Relaxed point defects in In2SSe (P63mc)

Each is one defect in a periodic cell, named by the atoms that it adds and removes. Nearby atoms may have rearranged, and its site needn't be the most stable one. Unless it was free, the lattice is the bulk crystal's, which may come from another functional.

One In vacancy (In27S14Se14, charge +1, atomic moments summing to 1.3 μB), loosely relaxed in r2SCAN+rVV10:
55
Lattice="-7.8854 6.829 0 -9.8567 -3.4145 0 -1.9713 3.4145 16.6238" pbc="T T T"
In -9.901 -1.147 1.278
S -2.157 1.026 1.538
S -9.894 1.286 1.607
S -15.681 4.469 1.599
S -5.964 1.125 1.679
S -13.849 1.18 1.707
S -11.886 4.533 1.732
S -7.894 4.522 1.701
In -3.987 2.305 2.769
In -9.871 5.636 2.807
In -5.945 -1.114 2.872
In -7.884 2.248 2.882
In -15.839 2.27 2.896
In -11.886 2.262 2.895
In -3.822 2.323 5.584
In -9.825 5.794 5.627
In -11.7 2.223 5.677
In -7.901 2.209 5.673
In -15.823 2.388 5.682
In -13.9 5.674 5.66
Se -1.326 1.523 5.761
Se -9.807 0.913 6.895
Se -13.797 1.171 6.885
Se -5.791 1.168 6.883
Se -7.927 4.548 6.916
Se -11.812 4.592 6.878
Se -15.968 4.687 6.908
S -11.824 2.265 9.989
S -7.895 2.255 9.964
S -3.934 2.261 9.972
S -17.764 5.675 9.978
S -13.805 5.675 9.961
S -9.861 5.692 9.96
S -5.915 5.677 9.963
In -9.859 1.118 11.098
In -5.918 1.124 11.086
In -15.785 4.542 11.085
In -7.895 4.539 11.08
In -3.949 4.539 11.088
In -11.833 4.551 11.082
In -9.864 7.952 11.12
In -9.769 1.071 13.894
In -15.775 4.523 13.872
In -7.9 4.532 13.873
In -4.036 4.48 13.885
In -11.841 4.641 13.878
In -13.804 7.944 13.883
In -9.849 7.956 13.9
Se -11.832 2.261 15.124
Se -7.863 2.272 15.217
Se -17.729 5.655 15.222
Se -13.826 5.674 15.214
Se -9.844 5.673 15.212
Se -5.936 5.677 15.207
Se -11.828 9.063 15.216

One In vacancy (In27S14Se14, charge +3), loosely relaxed in r2SCAN+rVV10:
55
Lattice="-7.8854 6.829 0 -9.8567 -3.4145 0 -1.9713 3.4145 16.6238" pbc="T T T"
In -9.898 5.449 1.24
S -9.799 1.015 1.33
S -12.047 4.267 1.539
S -7.736 4.276 1.496
S -13.715 0.837 1.622
S -5.833 1.043 1.562
S -8.109 -2.256 2.008
In -15.677 2.208 2.368
In -5.986 -1.207 2.625
In -11.639 1.947 2.564
In -7.978 1.975 2.609
S -1.926 0.537 2.843
In -4.053 2.099 2.974
In -9.875 6.204 5.062
In -11.78 2.275 5.306
In -15.794 2.466 5.288
In -7.971 2.266 5.36
In -13.907 5.999 5.442
In -4.071 2.478 5.709
Se -11.729 4.773 6.226
Se -8.064 4.784 6.265
Se -13.837 1.45 6.723
Se -15.621 4.571 6.841
Se -6.088 1.325 6.931
Se -2.205 1.134 6.999
Se -9.912 1.609 7.046
In -9.893 -0.937 7.324
S -5.887 5.682 9.943
S -11.825 2.283 9.969
S -7.86 2.291 9.995
S -3.936 2.286 10.002
S -17.719 5.715 9.984
S -13.75 5.705 9.969
S -9.823 5.689 9.976
In -13.788 1.148 11.111
In -5.906 1.139 11.125
In -9.847 1.234 11.134
In -15.675 4.512 11.098
In -11.798 4.552 11.11
In -7.848 4.573 11.119
In -9.896 7.935 11.122
In -9.856 1.133 13.916
In -15.748 4.541 13.901
In -11.781 4.518 13.909
In -7.829 4.536 13.904
In -3.914 4.683 13.9
In -13.865 7.907 13.917
In -9.73 7.928 13.931
Se -7.881 2.27 15.229
Se -13.759 5.648 15.209
Se -17.675 5.705 15.242
Se -9.812 5.662 15.207
Se -11.808 9.129 15.167
Se -11.784 2.256 15.271
Se -5.888 5.698 15.255

One In vacancy (In27S14Se14, charge -1), relaxed in r2SCAN+rVV10:
55
Lattice="-7.8854 6.829 0 -9.8567 -3.4145 0 -1.9713 3.4145 16.6238" pbc="T T T"
S -7.916 4.53 1.549
S -11.837 4.552 1.516
S -5.89 1.125 1.551
S -13.831 1.167 1.56
S -1.763 1.26 2.148
S -8.111 -2.13 2.165
S -9.871 0.885 2.155
In -5.857 -1.118 2.763
In -15.809 2.224 2.774
In -11.886 2.317 2.762
In -7.831 2.284 2.771
In -3.986 2.316 2.765
In -9.872 5.63 2.761
In -9.855 -1.13 4.044
In -11.891 2.334 5.542
In -3.997 2.325 5.538
In -9.866 5.61 5.544
In -13.711 5.708 5.53
In -7.811 2.296 5.553
In -5.944 5.629 5.55
Se -9.869 0.814 6.202
Se -1.699 1.298 6.203
Se -16.038 4.743 6.201
Se -5.877 1.114 6.927
Se -13.824 1.166 6.926
Se -7.912 4.533 6.945
Se -11.827 4.553 6.965
S -11.804 2.268 9.931
S -3.926 2.268 9.947
S -17.738 5.684 9.921
S -5.911 5.704 9.95
S -7.885 2.266 9.951
S -13.807 5.68 9.953
S -9.85 5.709 9.953
In -13.788 1.142 11.056
In -9.855 1.119 11.078
In -5.907 1.133 11.071
In -11.823 4.546 11.063
In -15.786 4.561 11.092
In -7.883 4.552 11.069
In -9.841 7.981 11.093
In -9.879 1.138 13.87
In -11.821 4.519 13.857
In -7.882 4.541 13.868
In -15.77 4.553 13.887
In -3.922 4.564 13.853
In -13.795 7.957 13.869
In -9.853 7.966 13.889
Se -11.826 2.27 15.218
Se -7.889 2.259 15.172
Se -17.735 5.699 15.197
Se -13.774 5.675 15.176
Se -9.858 5.672 15.175
Se -5.899 5.674 15.174
Se -11.828 9.118 15.174

One In vacancy (In27S14Se14, charge -3), relaxed in r2SCAN+rVV10:
55
Lattice="-7.8854 6.829 0 -9.8567 -3.4145 0 -1.9713 3.4145 16.6238" pbc="T T T"
S -7.847 -2.306 1.57
S -2.071 1.108 1.555
S -9.875 1.204 1.563
S -13.804 1.106 1.667
S -5.981 1.155 1.67
S -11.836 4.549 1.678
S -7.877 4.59 1.685
In -6.003 -1.18 2.717
In -11.764 2.222 2.733
In -3.904 2.21 2.739
In -8.006 2.257 2.741
In -15.747 2.377 2.738
In -9.871 5.794 2.733
In -9.886 -1.154 4.82
In -11.788 2.248 5.535
In -3.92 2.241 5.535
In -15.767 2.329 5.53
In -7.944 2.258 5.532
In -13.847 5.659 5.517
In -9.874 5.754 5.534
Se -9.865 1.043 6.793
Se -13.814 1.134 6.836
Se -5.937 1.131 6.832
Se -1.927 1.185 6.819
Se -11.842 4.55 6.839
Se -15.86 4.607 6.782
Se -7.899 4.561 6.828
S -11.823 2.28 9.99
S -7.878 2.277 9.98
S -3.941 2.298 9.978
S -17.734 5.705 9.962
S -13.772 5.69 9.982
S -9.85 5.677 9.974
S -5.899 5.685 9.976
In -13.794 1.147 11.135
In -9.853 1.142 11.11
In -5.905 1.142 11.104
In -15.766 4.559 11.081
In -11.817 4.551 11.133
In -7.876 4.554 11.109
In -9.851 7.968 11.072
In -9.848 1.143 13.913
In -15.758 4.55 13.876
In -11.814 4.537 13.935
In -7.859 4.555 13.904
In -3.911 4.552 13.938
In -13.784 7.962 13.898
In -9.841 7.958 13.87
Se -7.861 2.274 15.207
Se -17.726 5.678 15.188
Se -13.795 5.686 15.206
Se -9.83 5.694 15.205
Se -5.89 5.7 15.21
Se -11.801 9.082 15.205
Se -11.798 2.269 15.255

One In vacancy (In27S14Se14, charge +2, atomic moments summing to 0.6 μB), relaxed in r2SCAN+rVV10:
55
Lattice="-7.8854 6.829 0 -9.8567 -3.4145 0 -1.9713 3.4145 16.6238" pbc="T T T"
In -9.859 5.431 1.313
S -9.802 1.042 1.392
S -7.684 4.314 1.489
S -13.705 0.841 1.609
S -5.816 1.075 1.575
S -12.015 4.29 1.561
S -7.985 -2.317 1.654
In -15.633 2.242 2.478
In -6.022 -1.201 2.601
In -11.662 1.96 2.608
In -7.963 2.024 2.606
S -1.917 0.512 2.93
In -4.036 2.132 2.985
In -9.867 6.15 5.146
In -15.754 2.411 5.292
In -11.829 2.271 5.35
In -7.956 2.295 5.364
In -13.927 5.951 5.402
In -4.07 2.486 5.724
Se -11.764 4.761 6.295
Se -8.027 4.776 6.358
Se -13.843 1.417 6.826
Se -6.083 1.281 6.904
Se -15.616 4.539 6.864
Se -2.207 1.14 7.026
Se -9.905 1.581 7.027
In -9.875 -0.957 7.277
S -5.898 5.69 9.937
S -11.831 2.294 9.959
S -7.856 2.293 9.979
S -3.945 2.293 9.978
S -17.73 5.719 9.973
S -13.758 5.72 9.966
S -9.835 5.693 9.966
In -13.794 1.151 11.094
In -9.851 1.237 11.113
In -5.905 1.152 11.126
In -15.689 4.526 11.082
In -11.809 4.561 11.113
In -7.86 4.574 11.106
In -9.907 7.943 11.108
In -9.866 1.14 13.897
In -15.756 4.541 13.881
In -11.804 4.531 13.905
In -7.849 4.542 13.884
In -3.921 4.662 13.883
In -13.863 7.918 13.92
In -9.767 7.931 13.918
Se -11.801 2.262 15.248
Se -7.895 2.278 15.212
Se -17.693 5.702 15.206
Se -13.786 5.656 15.201
Se -9.825 5.667 15.194
Se -5.897 5.692 15.222
Se -11.817 9.133 15.189

One In vacancy (In27S14Se14, charge -2, atomic moments summing to 0.7 μB), loosely relaxed in r2SCAN+rVV10:
55
Lattice="-7.8854 6.829 0 -9.8567 -3.4145 0 -1.9713 3.4145 16.6238" pbc="T T T"
S -13.836 1.14 1.605
S -5.951 1.127 1.6
S -11.847 4.55 1.553
S -7.917 4.556 1.599
S -8.035 -2.192 2.02
S -9.897 0.989 2.03
S -1.886 1.208 2.006
In -5.893 -1.143 2.776
In -15.793 2.248 2.794
In -11.884 2.313 2.783
In -7.894 2.3 2.792
In -4.008 2.279 2.783
In -9.898 5.657 2.782
In -9.878 -1.138 4.039
In -11.875 2.315 5.569
In -7.879 2.289 5.574
In -3.998 2.289 5.561
In -13.768 5.682 5.555
In -9.897 5.661 5.572
In -5.948 5.671 5.572
Se -9.892 0.849 6.358
Se -1.768 1.279 6.388
Se -16.022 4.716 6.373
Se -5.923 1.115 6.918
Se -13.836 1.15 6.918
Se -7.927 4.548 6.931
Se -11.85 4.55 6.967
S -17.72 5.696 9.943
S -11.79 2.269 9.966
S -7.866 2.278 9.993
S -3.917 2.277 9.979
S -13.78 5.69 9.991
S -9.829 5.704 9.985
S -5.889 5.706 9.984
In -13.771 1.146 11.097
In -9.837 1.124 11.108
In -5.891 1.14 11.113
In -11.801 4.547 11.099
In -15.767 4.569 11.113
In -7.862 4.561 11.113
In -9.823 7.985 11.106
In -9.854 1.14 13.906
In -11.8 4.523 13.899
In -7.863 4.549 13.915
In -15.749 4.551 13.916
In -3.898 4.569 13.9
In -13.775 7.962 13.914
In -9.833 7.972 13.909
Se -7.87 2.263 15.213
Se -17.713 5.696 15.225
Se -13.757 5.677 15.213
Se -9.84 5.686 15.211
Se -5.876 5.68 15.218
Se -11.802 9.118 15.21
Se -11.798 2.274 15.258

One Se vacancy (In28S14Se13, charge +2), relaxed in r2SCAN+rVV10:
55
Lattice="-7.8854 6.829 0 -9.8567 -3.4145 0 -1.9713 3.4145 16.6238" pbc="T T T"
S -7.899 -2.29 1.626
S -13.827 1.146 1.628
S -9.871 1.141 1.628
S -5.932 1.138 1.617
S -1.988 1.14 1.624
S -11.84 4.552 1.622
S -7.888 4.56 1.621
In -9.864 -1.141 2.762
In -5.927 -1.14 2.76
In -15.784 2.276 2.792
In -11.845 2.274 2.766
In -7.895 2.284 2.763
In -3.959 2.28 2.763
In -9.861 5.69 2.761
In -9.866 -1.143 5.551
In -11.845 2.281 5.555
In -7.889 2.275 5.552
In -3.954 2.273 5.553
In -13.807 5.694 5.551
In -9.866 5.682 5.55
In -5.921 5.688 5.575
Se -13.807 1.131 6.869
Se -9.872 1.139 6.855
Se -5.927 1.138 6.865
Se -1.984 1.132 6.86
Se -7.903 4.549 6.866
Se -15.781 4.559 6.869
Se -11.845 4.555 6.863
S -11.863 2.311 9.925
S -7.82 2.299 9.938
S -3.967 2.301 9.94
S -5.917 5.646 9.937
S -17.736 5.692 9.861
S -13.734 5.716 9.947
S -9.839 5.639 9.956
In -9.848 1.16 10.852
In -15.75 4.553 10.862
In -9.858 7.961 10.887
In -13.792 1.145 11.091
In -5.898 1.139 11.113
In -11.814 4.546 11.123
In -7.872 4.547 11.121
In -9.832 1.454 13.659
In -15.497 4.39 13.671
In -10.136 7.824 13.696
In -3.917 4.539 13.891
In -7.858 4.569 13.923
In -13.819 7.947 13.915
In -11.806 4.528 13.952
Se -11.756 2.194 15.229
Se -7.917 2.227 15.228
Se -13.838 5.649 15.226
Se -5.894 5.739 15.223
Se -9.822 5.754 15.236
Se -11.8 9.104 15.223

One Se vacancy (In28S14Se13, charge -2), relaxed in r2SCAN+rVV10:
55
Lattice="-7.8854 6.829 0 -9.8567 -3.4145 0 -1.9713 3.4145 16.6238" pbc="T T T"
S -7.897 -2.307 1.619
S -9.874 1.13 1.615
S -5.924 1.128 1.609
S -1.978 1.142 1.602
S -13.831 1.151 1.622
S -11.812 4.54 1.601
S -7.87 4.554 1.62
In -9.861 -1.151 2.741
In -5.907 -1.162 2.715
In -11.84 2.268 2.739
In -7.892 2.262 2.734
In -3.953 2.268 2.728
In -9.848 5.692 2.728
In -15.776 2.267 2.799
In -9.86 -1.119 5.537
In -11.84 2.308 5.533
In -7.891 2.304 5.529
In -3.953 2.294 5.522
In -13.805 5.71 5.508
In -9.859 5.707 5.523
In -15.778 2.302 5.582
Se -13.8 1.15 6.849
Se -9.868 1.166 6.832
Se -5.927 1.151 6.83
Se -1.984 1.156 6.831
Se -11.842 4.588 6.839
Se -15.772 4.595 6.856
Se -7.907 4.572 6.859
S -11.917 2.312 9.846
S -7.824 2.321 9.908
S -4.033 2.329 9.854
S -17.82 5.788 9.886
S -13.841 5.707 10.017
S -9.882 5.698 9.954
S -5.973 5.766 9.962
In -3.995 4.581 11.037
In -5.905 1.175 11.126
In -9.884 1.267 11.092
In -11.846 4.536 11.073
In -7.919 4.571 11.103
In -9.937 8.06 11.149
In -15.916 4.642 11.162
In -3.931 4.531 13.845
In -9.5 0.808 13.872
In -11.825 4.347 13.856
In -7.854 4.533 13.904
In -16.382 4.884 13.915
In -13.641 7.863 13.933
In -9.413 7.879 13.976
Se -13.904 5.499 15.037
Se -11.63 2.014 15.066
Se -5.887 5.808 15.092
Se -11.608 9.065 15.116
Se -7.709 2.277 15.213
Se -9.921 5.518 15.196

One Se vacancy (In28S14Se13, charge -1, atomic moments summing to 0.6 μB), relaxed in r2SCAN+rVV10:
55
Lattice="-7.8854 6.829 0 -9.8567 -3.4145 0 -1.9713 3.4145 16.6238" pbc="T T T"
S -7.894 -2.293 1.615
S -9.871 1.139 1.612
S -5.925 1.139 1.607
S -13.833 1.159 1.613
S -1.987 1.152 1.601
S -11.826 4.555 1.6
S -7.875 4.565 1.607
In -9.864 -1.142 2.736
In -5.915 -1.142 2.726
In -11.841 2.28 2.73
In -7.892 2.281 2.73
In -3.957 2.286 2.727
In -9.855 5.7 2.722
In -15.781 2.281 2.786
In -9.863 -1.13 5.53
In -11.841 2.292 5.522
In -7.894 2.289 5.523
In -3.957 2.284 5.518
In -13.81 5.701 5.518
In -9.868 5.695 5.515
In -5.925 5.702 5.569
Se -13.802 1.14 6.84
Se -5.93 1.146 6.831
Se -1.989 1.143 6.821
Se -9.871 1.154 6.826
Se -15.779 4.576 6.847
Se -11.844 4.568 6.832
Se -7.912 4.558 6.845
S -11.853 2.279 9.908
S -3.973 2.303 9.941
S -17.782 5.719 9.858
S -7.851 2.268 9.954
S -13.817 5.684 10.008
S -9.863 5.68 9.955
S -5.95 5.72 9.961
In -9.87 1.141 11.082
In -5.897 1.142 11.135
In -13.826 1.168 11.071
In -11.828 4.529 11.086
In -7.9 4.54 11.098
In -15.866 4.594 11.134
In -9.866 7.999 11.112
In -9.619 0.794 13.883
In -11.804 4.418 13.868
In -7.886 4.516 13.888
In -3.956 4.609 13.865
In -16.257 4.866 13.909
In -13.667 7.9 13.931
In -9.483 8.011 13.946
Se -11.657 2.076 15.102
Se -13.876 5.547 15.079
Se -5.958 5.843 15.095
Se -11.662 9.13 15.122
Se -7.79 2.243 15.188
Se -9.884 5.64 15.165

One S vacancy (In28S13Se14, charge +2), relaxed in r2SCAN+rVV10:
55
Lattice="-7.8854 6.829 0 -9.8567 -3.4145 0 -1.9713 3.4145 16.6238" pbc="T T T"
S -7.899 -2.279 1.599
S -13.82 1.144 1.615
S -9.875 1.149 1.597
S -5.937 1.145 1.607
S -1.999 1.135 1.597
S -11.844 4.556 1.615
S -7.905 4.558 1.617
In -9.875 -1.136 2.714
In -5.931 -1.133 2.743
In -11.84 2.277 2.749
In -7.905 2.279 2.749
In -3.96 2.276 2.745
In -15.787 2.281 2.76
In -9.874 5.697 2.754
In -9.863 -1.137 5.496
In -11.829 2.274 5.54
In -7.896 2.273 5.541
In -3.941 2.277 5.536
In -13.818 5.691 5.535
In -9.863 5.701 5.546
In -5.924 5.7 5.548
Se -13.809 1.14 6.845
Se -9.866 1.117 6.846
Se -5.921 1.14 6.843
Se -1.962 1.156 6.847
Se -15.802 4.57 6.849
Se -11.844 4.556 6.841
Se -7.898 4.553 6.852
S -11.787 2.241 9.867
S -3.966 2.248 9.873
S -7.918 2.307 9.874
S -13.812 5.672 9.869
S -9.831 5.731 9.861
S -5.852 5.719 9.875
In -5.979 1.131 11.013
In -11.808 4.547 10.966
In -3.902 4.506 11.021
In -7.838 4.616 11.009
In -9.841 1.482 11.234
In -15.458 4.381 11.238
In -10.16 7.812 11.209
In -11.813 4.545 13.788
In -3.927 4.541 13.816
In -7.858 4.553 13.802
In -13.79 7.956 13.808
In -9.844 1.142 14.035
In -15.746 4.548 14.04
In -9.84 7.959 14.012
Se -9.834 5.627 15.14
Se -11.86 2.306 15.159
Se -7.819 2.299 15.157
Se -5.894 5.633 15.165
Se -17.726 5.687 15.25
Se -13.725 5.712 15.162
Se -11.848 9.115 15.154

One S vacancy (In28S13Se14, charge -2), relaxed in r2SCAN+rVV10:
55
Lattice="-7.8854 6.829 0 -9.8567 -3.4145 0 -1.9713 3.4145 16.6238" pbc="T T T"
S -7.896 -2.265 1.646
S -13.804 1.153 1.648
S -9.872 1.164 1.656
S -5.923 1.157 1.657
S -1.997 1.153 1.652
S -11.84 4.547 1.659
S -7.895 4.556 1.661
In -9.87 -1.125 2.753
In -5.922 -1.127 2.768
In -15.773 2.286 2.77
In -11.84 2.28 2.802
In -7.894 2.284 2.792
In -3.955 2.298 2.788
In -9.867 5.7 2.771
In -9.859 -1.128 5.541
In -15.776 2.286 5.566
In -11.84 2.274 5.594
In -7.881 2.279 5.585
In -3.943 2.293 5.583
In -13.806 5.696 5.561
In -9.864 5.689 5.564
Se -9.858 1.131 6.888
Se -5.912 1.134 6.884
Se -1.963 1.145 6.872
Se -13.821 1.151 6.902
Se -15.79 4.57 6.875
Se -11.844 4.564 6.881
Se -7.892 4.567 6.875
S -3.75 2.256 9.945
S -7.658 2.361 9.897
S -9.889 5.486 9.908
S -11.67 2.084 9.983
S -13.848 5.587 10.042
S -5.865 5.824 10.019
In -9.494 0.883 10.947
In -16.342 4.949 10.924
In -9.435 7.867 10.869
In -5.742 1.088 11.009
In -13.76 1.119 11.06
In -11.825 4.383 11.06
In -7.813 4.587 11.056
In -15.944 4.623 13.699
In -9.968 7.989 13.72
In -9.889 1.224 13.764
In -11.853 4.511 13.845
In -7.934 4.546 13.848
In -13.796 7.986 13.804
In -3.974 4.546 13.869
Se -13.878 5.673 15.053
Se -17.856 5.751 15.138
Se -5.957 5.766 15.098
Se -11.877 2.273 15.22
Se -7.865 2.271 15.175
Se -9.901 5.691 15.158
Se -11.897 9.117 15.222

One interstitial In atom (In29S14Se14, charge +1), relaxed in r2SCAN+rVV10:
57
Lattice="-7.8854 6.829 0 -9.8567 -3.4145 0 -1.9713 3.4145 16.6238" pbc="T T T"
S -7.933 -2.276 1.55
S -13.813 1.125 1.534
S -2 1.149 1.484
S -9.856 1.167 1.509
S -5.965 1.156 1.526
S -7.907 4.517 1.517
S -11.842 4.57 1.556
In -9.911 -1.105 2.62
In -5.949 -1.121 2.62
In -15.801 2.256 2.616
In -11.833 2.272 2.622
In -3.968 2.252 2.632
In -9.841 5.714 2.619
In -7.91 2.275 2.71
In -9.996 -1.088 5.396
In -3.992 2.131 5.411
In -11.796 2.224 5.39
In -5.961 5.627 5.385
In -13.83 5.725 5.381
In -9.737 5.741 5.396
In -7.915 2.256 5.504
Se -15.858 4.555 6.63
Se -11.784 4.574 6.618
Se -13.811 1.052 6.664
Se -9.892 1.122 6.814
Se -5.956 1.09 6.813
Se -2.006 1.131 6.797
Se -7.881 4.544 6.808
In -13.797 3.45 8.401
S -7.854 2.352 9.958
S -3.908 2.396 9.97
S -17.708 5.764 9.965
S -9.868 5.769 9.96
S -11.784 2.37 10.134
S -13.786 5.797 10.094
S -5.915 5.766 10.139
In -9.834 8.054 11.097
In -9.75 1.18 11.163
In -5.876 1.308 11.156
In -7.966 4.591 11.151
In -15.81 4.682 11.24
In -11.769 4.693 11.241
In -13.771 1.165 11.254
In -9.806 1.173 13.942
In -7.892 4.588 13.932
In -13.779 8.048 13.941
In -9.828 8.026 13.89
In -15.763 4.62 14
In -11.801 4.639 14.001
In -3.912 4.594 14.011
Se -11.771 2.336 15.233
Se -5.912 5.731 15.231
Se -9.812 5.779 15.247
Se -11.782 9.127 15.247
Se -7.858 2.33 15.258
Se -17.748 5.742 15.259
Se -13.787 5.775 15.254

One interstitial In atom (In29S14Se14, charge +3), relaxed in r2SCAN+rVV10:
57
Lattice="-7.8854 6.829 0 -9.8567 -3.4145 0 -1.9713 3.4145 16.6238" pbc="T T T"
S -7.908 -2.223 1.519
S -13.785 1.13 1.544
S -2.013 1.178 1.512
S -7.924 4.54 1.527
S -11.904 4.551 1.538
S -9.88 1.204 1.562
S -5.94 1.17 1.626
In -15.783 2.297 2.535
In -9.91 5.712 2.55
In -9.891 -1.095 2.586
In -5.951 -1.13 2.682
In -11.854 2.3 2.711
In -7.919 2.309 2.711
In -3.939 2.292 2.692
In -15.712 2.28 5.298
In -9.963 5.682 5.315
In -9.895 -1.037 5.35
In -7.921 2.166 5.52
In -11.844 2.302 5.509
In -4.046 2.361 5.507
In -13.704 5.758 5.493
Se -7.91 4.659 6.643
Se -1.931 1.11 6.717
Se -15.845 4.546 6.673
Se -13.861 1.201 6.822
Se -11.802 4.583 6.837
Se -9.903 1.12 6.855
Se -5.929 1.151 6.885
In -7.877 6.814 8.382
S -11.807 2.261 9.822
S -3.878 2.21 9.892
S -7.835 2.308 9.87
S -13.834 5.657 9.88
S -17.718 5.521 10.032
S -9.72 5.738 10.026
S -6.012 5.745 10.002
In -13.734 1.074 10.983
In -5.893 1.113 11.03
In -9.815 1.188 10.971
In -11.877 4.513 10.995
In -7.853 4.438 11.251
In -15.666 4.575 11.267
In -9.917 7.982 11.278
In -9.819 1.083 13.784
In -11.782 4.551 13.809
In -3.96 4.551 13.799
In -13.775 7.934 13.823
In -15.722 4.539 14.031
In -7.855 4.506 14.009
In -9.847 7.947 14.037
Se -11.793 2.24 15.035
Se -7.873 2.175 15.153
Se -9.857 5.63 15.218
Se -5.856 5.645 15.223
Se -17.71 5.723 15.215
Se -13.694 5.688 15.177
Se -11.861 9.141 15.155

One interstitial In atom (In29S14Se14, charge -1), loosely relaxed in r2SCAN+rVV10:
57
Lattice="-7.8854 6.829 0 -9.8567 -3.4145 0 -1.9713 3.4145 16.6238" pbc="T T T"
In -10.202 4.7 0.962
S -9.766 1.651 1.518
S -5.952 1.101 1.633
S -12.826 4.041 1.641
S -13.43 0.746 1.68
S -2.005 0.877 1.701
S -8.228 -2.139 1.764
S -7.435 4.645 1.801
In -10.181 -0.735 2.619
In -15.092 2.422 2.648
In -6.223 -1.071 2.883
In -3.932 1.985 2.884
In -7.752 2.391 2.872
In -11.777 2.211 2.981
In -8.442 6.397 3.442
In -10.009 -1.35 5.436
In -5.976 5.72 5.416
In -10.037 5.464 5.535
In -7.921 2.221 5.644
In -13.889 5.67 5.637
In -3.996 2.147 5.655
In -11.871 2.178 5.731
Se -9.875 0.971 6.87
Se -13.928 1.056 6.865
Se -15.871 4.505 6.864
Se -7.876 4.516 6.874
Se -9.935 7.82 6.926
Se -5.981 1.08 6.991
Se -12.002 4.46 7.003
S -11.711 2.375 9.903
S -7.832 2.365 9.924
S -3.863 2.369 9.949
S -9.776 5.748 9.91
S -17.643 5.787 9.924
S -13.716 5.753 9.945
S -5.875 5.802 9.901
In -5.86 1.218 11.012
In -13.727 1.277 10.967
In -9.754 8.033 10.997
In -9.784 1.219 11.073
In -15.699 4.637 11.075
In -11.74 4.633 11.064
In -7.81 4.634 11.057
In -13.701 1.383 13.731
In -7.783 4.64 13.846
In -13.779 8.048 13.775
In -9.677 8.027 13.77
In -9.782 1.237 13.87
In -15.696 4.643 13.868
In -11.721 4.661 13.853
Se -3.827 2.432 14.889
Se -13.703 5.803 15.137
Se -11.75 2.388 15.173
Se -7.79 2.373 15.169
Se -17.653 5.791 15.185
Se -9.743 5.803 15.159
Se -5.81 5.769 15.162

One interstitial In atom (In29S14Se14, charge -3), relaxed in r2SCAN+rVV10:
57
Lattice="-7.8854 6.829 0 -9.8567 -3.4145 0 -1.9713 3.4145 16.6238" pbc="T T T"
S -11.518 4.569 1.233
S -13.583 1.043 1.297
S -5.993 1.147 1.391
S -7.846 4.514 1.499
S -9.855 1.031 1.628
S -1.95 1.161 1.632
S -15.458 4.359 2
In -4.034 2.26 2.538
In -11.801 2.408 2.478
In -7.918 2.218 2.63
In -5.42 -1.082 2.684
In -9.731 5.729 2.659
In -15.558 1.832 2.766
In -10.902 -0.531 3.595
In -16.294 4.86 4.295
In -11.909 2.305 5.286
In -3.983 2.414 5.325
In -7.865 2.267 5.424
In -9.908 5.673 5.463
In -13.919 5.794 5.49
In -6.051 5.787 5.567
In -9.801 -1.207 6.637
Se -13.814 1.218 6.728
Se -11.944 4.56 6.747
Se -5.907 1.248 6.802
Se -7.976 4.5 6.837
Se -2.248 1.067 6.907
Se -9.941 1.38 6.861
Se -15.655 4.488 7.769
S -11.84 2.344 9.918
S -9.747 5.638 9.937
S -10.13 -1.002 10.01
S -7.918 2.194 9.964
S -3.955 2.288 9.954
S -5.869 5.384 9.999
S -13.528 5.832 10.022
In -15.776 4.545 10.439
In -13.69 1.105 11.136
In -9.934 1.216 11.137
In -5.899 1.218 11.144
In -7.873 4.445 11.144
In -11.708 4.558 11.14
In -9.96 7.89 11.095
In -15.741 4.508 13.354
In -9.853 1.135 13.909
In -11.739 4.46 13.909
In -7.887 4.483 13.915
In -3.816 4.508 13.898
In -9.863 7.895 13.859
In -13.753 7.986 13.904
Se -13.855 5.583 14.948
Se -17.608 5.57 14.966
Se -5.853 5.757 14.963
Se -7.859 2.215 15.247
Se -9.827 5.664 15.24
Se -11.76 9.079 15.224
Se -11.772 2.233 15.317

One interstitial In atom (In29S14Se14, charge +2, atomic moments summing to 0.7 μB), relaxed in r2SCAN+rVV10:
57
Lattice="-7.8854 6.829 0 -9.8567 -3.4145 0 -1.9713 3.4145 16.6238" pbc="T T T"
S -7.903 -2.23 1.531
S -13.79 1.153 1.52
S -9.894 1.187 1.53
S -5.933 1.162 1.547
S -2.016 1.169 1.522
S -7.91 4.549 1.523
S -11.874 4.551 1.521
In -9.892 -1.099 2.594
In -15.777 2.295 2.568
In -9.893 5.705 2.576
In -5.924 -1.115 2.652
In -11.851 2.301 2.694
In -7.911 2.284 2.651
In -3.967 2.307 2.658
In -15.725 2.262 5.33
In -9.932 5.667 5.34
In -9.896 -1.056 5.357
In -7.924 2.158 5.444
In -13.699 5.763 5.446
In -11.846 2.295 5.489
In -4.057 2.353 5.453
Se -15.794 4.568 6.641
Se -7.902 4.568 6.637
Se -1.991 1.134 6.674
Se -9.897 1.121 6.819
Se -13.844 1.18 6.805
Se -5.943 1.158 6.834
Se -11.813 4.576 6.811
In -7.875 6.822 8.374
S -3.895 2.234 9.911
S -11.803 2.256 9.873
S -7.845 2.304 9.902
S -13.818 5.667 9.906
S -5.944 5.723 10.043
S -17.723 5.618 10.057
S -9.783 5.712 10.054
In -5.894 1.123 11.046
In -9.818 1.203 11.049
In -13.722 1.084 11.051
In -11.881 4.508 11.05
In -7.855 4.462 11.23
In -15.684 4.587 11.241
In -9.909 7.993 11.245
In -9.831 1.115 13.844
In -11.808 4.529 13.848
In -3.93 4.529 13.848
In -13.777 7.936 13.837
In -15.735 4.541 13.999
In -7.853 4.508 13.985
In -9.853 7.946 14.001
Se -11.803 2.246 15.127
Se -7.857 2.197 15.18
Se -9.853 5.636 15.203
Se -17.722 5.707 15.21
Se -13.727 5.689 15.189
Se -5.86 5.652 15.211
Se -11.852 9.11 15.186
